Relaxed structures from a DFT study of interstitial H in amorphous InGaZnO4

They can include metastable forms and reference structures, such as a clean host or a free molecule. Learned potentials proposed many of the starting structures, and made any amorphous part.

A periodic cell (Ga24HIn24O96Zn24, charge +1), relaxed in r2SCAN:
169
Lattice="12.855 0 0 0 12.855 0 0 0 12.855" pbc="T T T"
O 5.456 7.524 0.181
O 0.8 7.583 0.28
O 11.298 8.687 0.319
O 8.259 7.405 0.433
In 2.796 7.871 0.422
O 2.95 9.941 0.6
Zn 4.742 10.771 0.882
O 0.835 3.982 1.019
O 0.223 11.023 1.033
In 7.965 11.554 0.954
Zn 11.242 10.489 1.14
Ga 5.883 0.75 1.173
Zn 8 3.363 1.155
Ga 6.682 8.559 1.258
In 5.176 5.787 1.381
Zn 0.71 0.443 1.493
Ga 10.328 1.056 1.496
In 11.689 4.167 1.484
O 11.129 6.087 1.454
Zn 2.451 3.087 1.649
O 9.91 2.891 1.73
Zn 12.352 7.5 1.693
O 4.412 1.698 1.856
Zn 9.373 6.645 1.898
O 6.694 4.552 1.997
O 8.077 9.666 1.984
O 3.484 6.911 2.107
O 6.23 12.049 2.12
O 2.314 12.246 2.077
O 7.057 1.912 2.151
O 5.334 9.498 2.299
O 11.856 0.594 2.396
O 9.13 12.797 2.401
O 3.785 4.283 2.596
In 1.388 10.53 2.762
O 1.583 1.849 2.941
O 6.329 7.063 2.86
O 10.599 10.528 3.018
In 5.553 3.067 3.12
O 0.309 8.555 3.138
In 3.291 0.677 3.357
O 8.962 5.219 3.355
O 9.975 7.828 3.4
Ga 9.139 9.444 3.433
Ga 3.026 5.668 3.459
Zn 4.66 8.162 3.543
Zn 7.948 0.898 3.64
O 11.785 3.849 3.615
O 1.252 6.041 3.736
Ga 7.164 5.633 3.768
O 2.747 9.348 3.82
In 6.168 10.838 3.789
Zn 10.867 12.36 3.838
Zn 9.898 3.15 3.883
Zn 11.796 9.445 4.171
Ga 1.697 7.872 4.284
O 0.019 11.165 4.343
In 0.025 1.879 4.353
O 4.325 12.026 4.466
O 4.423 2.018 4.639
Ga 0.068 4.928 4.61
O 10.87 1.4 4.703
O 8.278 2.509 4.699
O 6.096 4.427 4.711
O 3.549 6.935 4.742
O 8.012 9.88 4.823
In 9.934 6.346 4.871
O 7.009 12.57 4.962
O 5.348 9.386 5.124
Zn 3.634 10.376 5.241
O 0.935 3.542 5.413
O 7.85 6.692 5.404
O 11.895 6.081 5.589
O 10.981 8.899 5.829
In 5.262 0.499 5.857
O 0.82 0.645 5.901
Zn 4.738 3.637 5.874
O 10.05 11.877 5.874
Ga 0.61 11.717 5.992
O 1.306 8.065 6.079
Zn 8.16 11.498 6.083
In 6.966 8.514 6.182
O 2.225 10.965 6.431
Zn 10.469 0.948 6.537
O 3.394 4.739 6.546
O 9.64 4.988 6.544
In 7.739 2.846 6.625
Zn 12.363 7.747 6.577
Ga 10.739 10.446 6.801
In 3.898 6.774 6.858
O 5.692 2.305 7.004
Ga 1.85 3.832 7.003
Ga 8.049 5.798 7.136
O 5.932 6.933 7.224
Ga 2.015 9.346 7.216
O 8.678 1.133 7.421
O 12.403 10.964 7.379
Zn 11.443 5.15 7.491
O 3.855 9.025 7.463
O 7.122 10.357 7.481
O 11.766 1.826 7.665
O 4.638 12.672 7.708
Zn 0.79 1.154 7.845
O 2.42 2.305 7.881
O 0.619 4.907 7.86
O 7.437 4.315 8.099
O 8.31 7.369 8.086
O 11.52 7.162 8.227
In 5.099 10.7 8.223
O 9.744 10.06 8.283
In 4.346 1.858 8.624
O 2.996 6.759 8.719
O 1.197 9.051 8.786
H 12.11 7.146 9.016
Zn 6.59 7.195 9.049
Ga 8.581 1.079 9.241
Ga 11.416 2.668 9.227
In 9.876 8.113 9.223
Ga 8.211 10.672 9.192
O 1.008 12.557 9.237
O 11.125 4.489 9.309
In 12.696 10.536 9.524
In 1.424 5.796 9.558
Zn 2.765 12.085 9.716
O 6.924 1.659 9.84
In 3.114 8.601 9.783
O 3.787 10.543 9.851
O 6.473 11.189 9.876
O 9.831 2.141 10.006
O 4.76 3.457 9.969
O 8.943 12.261 9.999
In 6.832 3.806 10.148
O 5.362 8.201 10.136
O 0.044 2.145 10.194
O 4.07 0.669 10.37
O 8.303 9.193 10.431
O 11.31 9.078 10.48
O 6.649 5.907 10.585
O 12.661 6.63 10.643
O 11.803 12.015 10.812
O 1.975 4.351 10.864
Ga 11.192 5.472 10.875
In 6.067 0.036 11.002
Ga 0.29 0.428 10.954
O 9.779 6.679 10.973
Zn 6.324 9.553 11.069
O 0.964 9.691 11.259
Ga 3.648 3.844 11.385
Ga 5.044 6.722 11.386
O 3.195 7.232 11.361
Ga 10.132 12.32 11.461
Ga 12.614 8.291 11.736
O 1.962 12.347 11.706
Zn 9.785 2.792 11.833
Zn 8.171 5.95 11.906
In 0.614 3.197 11.964
O 8.141 3.929 12.027
Ga 3.287 0.715 12.144
O 11.361 4.053 12.089
In 9.522 8.785 12.137
O 4.645 5.057 12.315
O 10.109 0.967 12.528
O 2.95 2.476 12.489
Ga 1.54 10.774 12.607
O 7.216 0.405 12.675
O 0.282 1.241 12.652
O 9.698 10.962 12.691
O 6.52 10.12 12.826
O 4.68 12.584 12.786

A periodic cell (Ga24HIn24O96Zn24, charge +1), relaxed in HSE06:
169
Lattice="12.855 0 0 0 12.855 0 0 0 12.855" pbc="T T T"
O 5.516 7.498 0.179
O 0.796 7.587 0.269
O 11.289 8.681 0.307
O 8.28 7.402 0.422
In 2.778 7.876 0.406
O 2.987 9.93 0.546
Zn 4.755 10.762 0.864
In 7.962 11.556 0.944
O 0.812 3.965 1.014
O 0.232 10.976 1.044
Zn 11.233 10.491 1.133
Ga 5.877 0.736 1.179
Zn 7.99 3.355 1.17
Ga 6.697 8.589 1.204
In 5.194 5.793 1.383
Zn 0.691 0.452 1.499
Ga 10.293 1.038 1.475
In 11.679 4.164 1.489
O 11.143 6.079 1.544
O 9.915 2.879 1.734
Zn 2.431 3.093 1.657
Zn 12.364 7.503 1.689
O 4.399 1.677 1.863
Zn 9.375 6.661 1.913
O 8.107 9.655 1.927
O 6.665 4.525 2.004
O 3.491 6.91 2.066
O 6.216 12.024 2.107
O 2.273 12.233 2.107
O 7.028 1.903 2.167
O 11.813 0.526 2.326
O 5.369 9.478 2.287
O 9.09 12.796 2.377
O 3.768 4.286 2.61
In 1.33 10.545 2.802
O 6.288 7 2.918
O 1.572 1.84 2.959
O 10.579 10.526 3.014
In 5.518 3.057 3.108
O 0.285 8.567 3.161
In 3.28 0.666 3.345
O 8.94 5.234 3.356
Ga 3.013 5.697 3.424
O 9.945 7.845 3.436
Ga 9.112 9.456 3.415
Zn 4.671 8.149 3.53
Zn 7.929 0.885 3.642
O 11.813 3.833 3.617
O 1.246 6.061 3.71
Ga 7.153 5.597 3.798
O 2.719 9.352 3.79
In 6.133 10.843 3.786
Zn 10.941 12.347 3.831
Zn 9.962 3.079 3.894
Zn 11.751 9.434 4.171
Ga 1.683 7.882 4.29
In 0.09 1.907 4.426
O 12.826 11.19 4.37
O 4.305 12.026 4.455
O 4.403 2.003 4.634
Ga 0.068 4.951 4.59
O 10.963 1.365 4.704
O 8.363 2.45 4.735
O 6.151 4.332 4.734
O 3.521 6.94 4.732
O 7.966 9.876 4.788
In 9.928 6.33 4.858
O 6.97 12.564 4.966
O 5.326 9.387 5.104
Zn 3.607 10.37 5.212
O 0.952 3.591 5.425
O 11.898 6.109 5.549
O 7.855 6.666 5.451
In 5.226 0.49 5.851
O 0.866 0.644 5.931
Zn 4.725 3.626 5.868
O 10.99 8.932 5.855
O 10.02 11.877 5.898
Ga 0.593 11.727 6.015
O 1.304 8.074 6.087
Zn 8.136 11.477 6.063
In 6.932 8.501 6.152
O 2.197 10.946 6.399
Zn 10.457 0.956 6.532
O 9.706 5.003 6.545
In 7.692 2.822 6.603
O 3.415 4.753 6.565
Zn 12.352 7.753 6.57
In 3.878 6.791 6.849
Ga 10.736 10.468 6.824
O 5.666 2.284 7.007
Ga 1.867 3.863 7.017
Ga 8.135 5.774 7.162
O 5.887 6.995 7.214
Ga 2.013 9.351 7.225
O 8.676 1.165 7.428
O 12.389 11.002 7.412
Zn 11.478 5.167 7.499
O 3.849 9.049 7.462
O 7.104 10.332 7.473
O 11.773 1.83 7.664
O 4.625 12.665 7.695
Zn 0.8 1.163 7.873
O 2.424 2.333 7.891
O 0.641 4.93 7.875
O 7.45 4.298 8.072
O 8.318 7.319 8.138
O 11.527 7.175 8.236
In 5.107 10.709 8.214
O 9.721 10.044 8.277
In 4.33 1.856 8.627
O 2.966 6.782 8.703
O 1.228 9.101 8.811
Zn 6.571 7.161 9.029
H 12.116 7.164 9.02
Ga 8.591 1.091 9.24
Ga 11.422 2.671 9.221
In 9.877 8.116 9.227
Ga 8.217 10.677 9.191
O 11.149 4.49 9.312
O 1.03 12.563 9.26
In 12.704 10.548 9.545
In 1.431 5.806 9.576
In 3.151 8.6 9.767
O 3.822 10.532 9.849
Zn 2.78 12.063 9.753
O 6.943 1.665 9.86
O 6.487 11.214 9.862
O 9.838 2.156 9.995
O 4.764 3.44 9.98
O 8.959 12.269 9.98
In 6.831 3.798 10.138
O 5.377 8.183 10.141
O 0.04 2.149 10.2
O 4.085 0.669 10.367
O 8.317 9.209 10.441
O 11.312 9.084 10.467
O 6.642 5.879 10.575
O 12.67 6.64 10.639
O 11.808 12.032 10.808
O 1.977 4.359 10.873
Ga 11.204 5.481 10.865
In 6.074 0.047 11.002
Ga 0.301 0.433 10.955
O 9.793 6.682 10.969
Zn 6.333 9.564 11.036
O 0.937 9.716 11.28
Ga 3.653 3.851 11.391
Ga 5.057 6.722 11.394
O 3.216 7.255 11.36
Ga 10.134 12.325 11.449
Ga 12.607 8.307 11.732
O 1.978 12.347 11.722
Zn 9.788 2.807 11.821
Zn 8.178 5.948 11.884
In 0.609 3.206 11.959
O 8.137 3.926 12.028
Ga 3.294 0.727 12.138
O 11.366 4.074 12.094
In 9.522 8.79 12.136
O 4.633 5.072 12.322
O 10.096 0.973 12.507
O 2.968 2.483 12.489
O 0.325 1.251 12.639
Ga 1.554 10.775 12.625
O 7.205 0.393 12.679
O 9.697 10.97 12.678
O 6.519 10.128 12.801
O 4.684 12.601 12.779

A periodic cell (Ga24HIn24O96Zn24, charge -1), relaxed in r2SCAN:
169
Lattice="12.855 0 0 0 12.855 0 0 0 12.855" pbc="T T T"
O 5.538 7.486 0.182
O 11.307 8.664 0.291
O 0.851 7.674 0.356
In 2.843 7.933 0.446
O 8.303 7.462 0.459
O 2.955 10.005 0.59
Zn 4.754 10.806 0.88
In 7.948 11.566 0.928
O 0.832 3.985 1.013
Ga 5.854 0.768 1.144
Zn 8.001 3.362 1.135
Zn 11.244 10.448 1.134
O 0.207 11.064 1.067
Ga 6.695 8.566 1.273
In 5.208 5.766 1.368
Zn 0.732 0.474 1.505
Ga 10.338 1.07 1.485
O 9.905 2.893 1.46
In 11.662 4.138 1.469
O 11.156 6.081 1.461
Zn 2.471 3.078 1.606
Zn 12.388 7.473 1.717
O 4.391 1.734 1.841
Zn 9.401 6.645 1.916
O 6.745 4.569 1.97
O 7.043 1.902 2.11
O 3.544 6.915 2.08
O 6.151 12.033 2.055
O 2.319 12.261 2.132
O 7.933 9.787 2.166
O 5.283 9.464 2.268
O 11.861 0.659 2.442
O 9.139 12.8 2.371
O 3.794 4.287 2.548
In 1.392 10.549 2.788
O 1.597 1.854 2.924
O 6.401 7.089 2.893
O 10.602 10.532 3.015
In 5.592 3.096 3.116
O 0.332 8.571 3.147
In 3.322 0.704 3.387
O 9.022 5.305 3.422
Ga 3.012 5.67 3.392
O 10.035 7.882 3.374
Ga 9.146 9.464 3.472
Zn 8.015 0.945 3.615
O 11.744 3.813 3.599
Zn 4.706 8.14 3.575
O 1.239 6.049 3.664
In 6.233 10.791 3.733
Ga 7.233 5.684 3.846
O 2.754 9.376 3.842
Zn 10.854 12.363 3.854
Zn 11.811 9.431 4.178
In 12.818 1.865 4.282
Ga 1.706 7.885 4.3
O 12.832 11.195 4.329
Zn 9.886 3.358 4.369
Ga 0.087 4.897 4.529
O 4.404 12.063 4.474
O 4.491 2.048 4.644
O 6.003 4.556 4.62
O 8.117 2.546 4.658
O 3.5 6.934 4.687
O 10.794 1.429 4.753
In 10.018 6.514 4.95
O 7.107 12.506 4.88
O 8.108 9.759 4.95
O 5.415 9.381 5.104
Zn 3.708 10.407 5.231
O 0.981 3.502 5.286
O 11.941 6.034 5.54
O 7.987 6.611 5.559
In 5.435 0.559 5.809
O 0.731 0.682 5.892
Zn 4.837 3.724 5.908
O 11.155 8.796 5.868
O 10.091 11.822 5.855
Ga 0.582 11.751 5.972
O 1.367 8.038 6.114
Zn 8.189 11.431 6.08
O 9.658 4.369 6.265
In 6.958 8.423 6.294
O 2.217 11.018 6.329
O 3.363 4.71 6.514
Zn 10.492 0.886 6.579
In 7.91 2.952 6.673
In 3.676 6.788 6.814
Zn 12.392 7.54 6.821
Ga 10.785 10.37 6.766
Ga 1.863 3.723 6.91
O 5.81 2.399 7.003
O 5.675 6.928 7.113
Ga 2.009 9.428 7.177
Ga 8.549 5.829 7.316
O 8.695 1.131 7.43
Zn 11.423 4.923 7.38
O 12.406 10.984 7.373
O 3.854 9.14 7.461
O 7.139 10.408 7.492
O 10.284 6.573 7.573
O 4.779 12.731 7.65
O 11.747 1.782 7.728
O 2.458 2.226 7.811
O 0.553 4.693 7.75
Zn 0.779 1.145 7.867
O 7.997 7.51 8.114
O 7.679 4.414 8.218
O 9.768 9.994 8.23
In 5.128 10.757 8.234
H 12.68 7.268 8.362
In 4.401 1.861 8.572
O 2.826 6.803 8.696
O 1.355 9.329 8.831
Zn 6.332 6.974 8.918
In 9.86 7.996 9.082
Ga 8.239 10.639 9.152
Ga 8.587 1.068 9.251
Ga 11.405 2.652 9.28
O 11.206 4.481 9.32
O 0.989 12.57 9.256
In 1.118 5.876 9.369
In 12.649 10.524 9.53
In 3.174 8.631 9.743
Zn 2.715 12.025 9.732
O 6.92 1.642 9.835
O 4.776 3.478 9.918
O 3.865 10.595 9.91
O 6.515 11.186 9.892
O 8.999 12.232 9.948
O 9.799 2.163 10.046
O 5.359 8.191 10.105
O 0.05 2.131 10.212
In 6.869 3.802 10.155
O 4.047 0.672 10.309
O 11.293 8.968 10.382
O 8.337 9.2 10.405
O 6.587 5.893 10.59
O 1.907 4.439 10.704
O 11.808 11.988 10.842
Ga 11.143 5.462 10.889
O 12.643 6.541 10.873
O 9.712 6.65 10.93
In 6.032 0.022 10.979
Ga 0.277 0.431 10.99
Zn 6.391 9.506 11.037
Ga 3.58 3.943 11.252
O 0.866 9.713 11.303
Ga 5.024 6.748 11.392
O 3.22 7.344 11.384
Ga 10.119 12.26 11.457
O 1.943 12.363 11.719
Ga 12.63 8.239 11.756
Zn 9.789 2.766 11.917
In 0.634 3.264 11.925
Zn 8.108 5.986 11.909
O 8.122 3.952 11.998
In 9.58 8.74 12.026
Ga 3.269 0.772 12.066
O 11.358 4.035 12.08
O 4.554 5.091 12.295
O 2.921 2.539 12.381
O 10.125 0.887 12.518
O 7.202 0.395 12.646
Ga 1.504 10.785 12.621
O 0.286 1.283 12.672
O 9.682 10.906 12.694
O 4.651 12.644 12.744
O 6.546 10.094 12.817

A periodic cell (Ga24HIn24O96Zn24, charge -1), relaxed in HSE06:
169
Lattice="12.855 0 0 0 12.855 0 0 0 12.855" pbc="T T T"
O 5.561 7.484 0.164
O 0.846 7.683 0.329
O 11.288 8.638 0.276
O 8.316 7.454 0.418
In 2.826 7.945 0.407
O 2.985 9.998 0.541
Zn 4.771 10.79 0.857
In 7.967 11.545 0.934
O 0.796 3.979 1.017
Zn 11.232 10.42 1.131
O 0.204 11.029 1.081
Ga 5.876 0.745 1.166
Zn 7.993 3.379 1.161
Ga 6.7 8.578 1.237
In 5.184 5.781 1.339
O 9.905 2.889 1.422
Zn 0.71 0.472 1.514
Ga 10.324 1.06 1.481
In 11.64 4.136 1.485
Zn 2.437 3.084 1.603
O 11.182 6.074 1.589
Zn 12.427 7.463 1.712
O 4.39 1.692 1.846
O 6.663 4.54 1.935
Zn 9.415 6.704 1.894
O 3.517 6.918 2.03
O 7.026 1.907 2.136
O 8.003 9.722 2.073
O 6.195 12.018 2.078
O 2.272 12.24 2.174
O 5.321 9.474 2.27
O 11.845 0.66 2.434
O 9.132 12.799 2.37
O 3.758 4.292 2.536
In 1.324 10.558 2.839
O 1.607 1.849 2.933
O 6.34 7.057 2.883
O 10.583 10.512 3.016
In 5.533 3.089 3.082
O 0.315 8.578 3.17
O 8.933 5.33 3.304
Ga 2.98 5.691 3.345
In 3.316 0.684 3.378
O 10.03 7.877 3.451
Ga 9.122 9.447 3.463
Zn 7.977 0.918 3.615
O 11.749 3.793 3.618
Zn 4.697 8.142 3.552
O 1.218 6.057 3.658
Ga 7.182 5.667 3.811
O 2.729 9.375 3.814
In 6.192 10.801 3.76
Zn 10.91 12.338 3.855
Zn 11.752 9.382 4.185
In 0.035 1.861 4.324
Ga 1.699 7.889 4.305
O 12.778 11.211 4.362
Zn 9.999 3.195 4.482
Ga 0.077 4.905 4.535
O 4.384 12.06 4.477
O 4.475 2.031 4.633
O 6.041 4.475 4.614
O 8.215 2.477 4.704
O 3.485 6.924 4.658
O 10.91 1.376 4.808
In 9.976 6.328 4.856
O 8.026 9.781 4.887
O 7.061 12.511 4.906
O 5.383 9.369 5.099
Zn 3.678 10.395 5.213
O 0.985 3.527 5.302
O 11.911 6.044 5.522
O 7.982 6.594 5.542
In 5.396 0.559 5.815
O 0.821 0.673 5.902
Zn 4.826 3.704 5.89
O 11.206 8.871 5.933
O 10.055 11.823 5.882
Ga 0.571 11.756 5.994
O 1.395 8.012 6.122
Zn 8.164 11.418 6.069
O 9.681 4.399 6.213
In 6.943 8.417 6.267
O 2.178 10.967 6.304
O 3.376 4.712 6.517
Zn 10.499 0.854 6.625
In 7.89 2.96 6.666
In 3.667 6.779 6.79
Zn 12.377 7.552 6.803
Ga 10.796 10.417 6.811
Ga 1.873 3.742 6.923
O 5.799 2.386 7.005
O 5.654 6.946 7.089
Ga 2.015 9.403 7.192
Ga 8.546 5.859 7.302
Zn 11.441 4.97 7.403
O 12.386 11.085 7.43
O 8.717 1.189 7.462
O 3.86 9.164 7.477
O 7.121 10.409 7.491
O 10.267 6.56 7.633
O 11.777 1.762 7.748
O 4.752 12.736 7.65
O 2.472 2.252 7.827
O 0.575 4.718 7.76
Zn 0.812 1.135 7.885
O 7.984 7.54 8.078
O 7.686 4.423 8.187
O 9.746 10.005 8.234
In 5.131 10.776 8.235
H 12.681 7.258 8.352
In 4.396 1.862 8.581
O 2.821 6.822 8.669
O 1.363 9.349 8.846
Zn 6.331 6.987 8.893
In 9.847 8.018 9.072
Ga 8.235 10.655 9.153
Ga 8.607 1.09 9.272
Ga 11.428 2.642 9.286
O 11.225 4.464 9.318
O 1.031 12.585 9.294
In 1.139 5.888 9.375
In 12.669 10.545 9.551
In 3.203 8.634 9.716
Zn 2.75 12.028 9.787
O 6.947 1.66 9.865
O 4.781 3.469 9.924
O 3.89 10.584 9.91
O 6.522 11.22 9.887
O 9.006 12.245 9.947
O 9.833 2.16 10.064
In 6.868 3.81 10.144
O 5.371 8.189 10.096
O 0.061 2.142 10.236
O 4.08 0.682 10.331
O 11.289 8.985 10.368
O 8.335 9.213 10.401
O 6.583 5.888 10.559
O 1.906 4.45 10.72
O 12.647 6.557 10.85
O 11.821 12.014 10.835
Ga 11.152 5.473 10.86
O 9.722 6.659 10.904
In 6.059 0.041 10.996
Ga 0.3 0.442 11.002
Zn 6.387 9.529 11.014
Ga 3.58 3.944 11.251
O 0.841 9.741 11.322
Ga 5.035 6.758 11.377
O 3.236 7.365 11.362
Ga 10.132 12.266 11.451
Ga 12.615 8.253 11.739
O 1.968 12.371 11.755
Zn 9.798 2.781 11.929
In 0.62 3.281 11.93
Zn 8.118 5.982 11.873
O 8.114 3.956 11.985
In 9.577 8.747 12.008
Ga 3.293 0.784 12.087
O 11.36 4.076 12.085
O 4.547 5.112 12.271
O 2.941 2.549 12.392
O 10.134 0.882 12.518
Ga 1.512 10.79 12.644
O 7.214 0.373 12.668
O 0.323 1.296 12.674
O 9.69 10.906 12.676
O 6.536 10.105 12.8
O 4.674 12.652 12.755

A periodic cell (Ga24HIn24O96Zn24, charge +1), relaxed in r2SCAN:
169
Lattice="12.855 0 0 0 12.855 0 0 0 12.855" pbc="T T T"
O 6.663 10.031 0.045
O 5.455 7.452 0.194
O 0.974 7.989 0.394
O 11.339 8.781 0.372
O 8.301 7.517 0.512
In 2.994 7.881 0.502
Zn 4.789 10.783 0.735
O 0.896 3.974 1.02
O 0.397 10.83 0.954
In 7.915 11.527 1.04
Ga 5.832 0.773 1.108
Zn 8.056 3.341 1.245
Zn 11.3 10.715 1.17
Ga 6.652 8.51 1.346
Ga 10.251 0.972 1.438
In 5.196 5.695 1.383
Zn 0.691 0.337 1.461
In 11.751 4.186 1.524
O 11.249 6.132 1.54
Zn 2.471 2.984 1.62
Zn 12.442 7.589 1.69
O 4.331 1.682 1.823
O 9.997 2.819 1.801
Zn 9.463 6.693 1.919
O 6.024 12.029 2.016
O 2.387 12.09 2
O 11.686 12.833 1.972
O 6.694 4.492 2.058
O 3.539 6.821 2.123
O 5.087 9.406 2.136
O 7 1.878 2.162
O 7.74 9.799 2.423
O 9.018 12.797 2.39
O 3.762 4.222 2.615
O 6.354 7.028 2.844
O 1.517 1.686 2.889
In 1.344 10.505 2.855
O 10.532 10.472 3.018
In 5.493 3.01 3.146
O 0.32 8.562 3.244
In 3.283 0.558 3.32
O 8.981 5.221 3.3
Ga 3.015 5.624 3.465
O 9.959 7.819 3.481
Zn 4.678 8.091 3.565
Ga 9.1 9.425 3.589
In 6.009 10.804 3.647
Zn 7.916 0.883 3.668
O 11.908 3.817 3.665
O 1.263 6.063 3.723
Ga 7.19 5.581 3.774
O 2.765 9.294 3.838
Zn 10.965 12.284 3.823
Zn 10.095 2.977 3.904
Zn 11.744 9.424 4.158
O 12.839 11.254 4.348
Ga 1.71 7.853 4.389
O 4.221 11.916 4.523
O 11.135 1.295 4.596
In 0.261 1.945 4.554
O 4.335 1.975 4.63
O 8.469 2.414 4.729
O 6.171 4.306 4.742
Ga 0.114 4.974 4.664
O 3.614 6.828 4.758
In 9.941 6.256 4.88
O 6.914 12.492 4.865
O 5.529 9.303 4.959
O 8.358 9.695 5.227
Zn 3.593 10.236 5.373
O 1.125 3.665 5.475
O 7.831 6.553 5.457
O 11.913 6.121 5.582
In 5.203 0.467 5.824
O 9.93 11.963 5.763
Zn 4.769 3.725 5.947
O 11.144 9.027 5.898
O 1.047 0.626 5.96
Zn 8.066 11.474 6.037
Ga 0.581 11.718 6.054
O 1.467 7.905 6.206
In 7.003 8.44 6.207
Zn 10.52 0.912 6.483
O 2.035 10.758 6.523
In 7.766 2.867 6.587
O 9.709 4.945 6.598
Zn 12.425 7.786 6.623
Ga 10.64 10.558 6.737
O 5.717 2.289 6.945
O 3.531 4.811 6.872
In 3.837 6.904 6.907
O 3.98 9.112 7.049
Ga 1.926 3.916 7.161
Ga 8.154 5.766 7.217
O 5.87 7.02 7.332
O 8.71 1.162 7.396
O 12.11 11.494 7.369
Ga 2.122 9.202 7.533
O 7.104 10.397 7.536
O 11.78 1.946 7.578
Zn 11.499 5.324 7.603
O 4.642 12.666 7.693
Zn 0.775 1.203 7.857
O 2.437 2.329 7.946
O 0.709 5.016 7.958
O 7.451 4.298 8.12
O 8.337 7.372 8.116
In 5.06 10.666 8.167
O 11.62 7.173 8.269
O 9.809 10.147 8.336
O 0.436 9.224 8.397
In 4.402 1.878 8.591
O 2.584 7.511 8.701
H 0.046 8.381 8.721
Zn 6.617 7.285 9.099
Ga 8.562 1.114 9.202
Ga 11.398 2.735 9.176
In 10.023 8.104 9.156
O 3.225 10.435 9.189
Ga 8.163 10.645 9.165
O 0.862 12.633 9.264
O 11.161 4.549 9.387
In 12.36 10.791 9.432
In 1.371 6.042 9.638
Zn 2.675 12.189 9.584
O 6.9 1.68 9.824
O 4.782 3.485 9.933
O 6.286 11.094 9.928
O 9.81 2.188 9.957
O 8.779 12.277 10.018
O 12.834 2.198 10.213
In 6.849 3.835 10.181
O 5.291 8.243 10.233
O 4.037 0.627 10.273
In 3.109 8.821 10.406
O 8.301 9.185 10.394
O 6.696 5.957 10.597
O 11.262 9.181 10.566
O 1.982 4.431 10.775
Ga 11.233 5.558 10.935
O 11.673 12.122 10.891
In 6.085 0.036 10.958
Ga 0.221 0.489 10.99
O 9.798 6.74 11.027
O 12.729 6.668 10.975
O 1.027 9.671 11.02
Zn 6.437 9.49 11.138
Ga 3.632 3.868 11.322
Ga 5.082 6.646 11.405
O 3.192 7.019 11.419
Ga 9.964 12.37 11.49
O 1.93 12.337 11.637
Zn 9.809 2.878 11.786
Ga 12.632 8.41 11.794
In 0.631 3.269 11.932
Ga 3.248 0.721 12.034
Zn 8.212 6.009 11.96
O 8.153 3.982 12.081
In 9.596 8.837 12.097
O 11.367 4.105 12.152
O 4.742 4.949 12.302
O 2.93 2.481 12.388
O 9.979 1.05 12.483
Ga 1.625 10.695 12.474
O 3.303 9.843 12.571
O 7.196 0.362 12.67
O 0.326 1.292 12.67
O 9.642 10.995 12.737
O 4.66 12.627 12.681
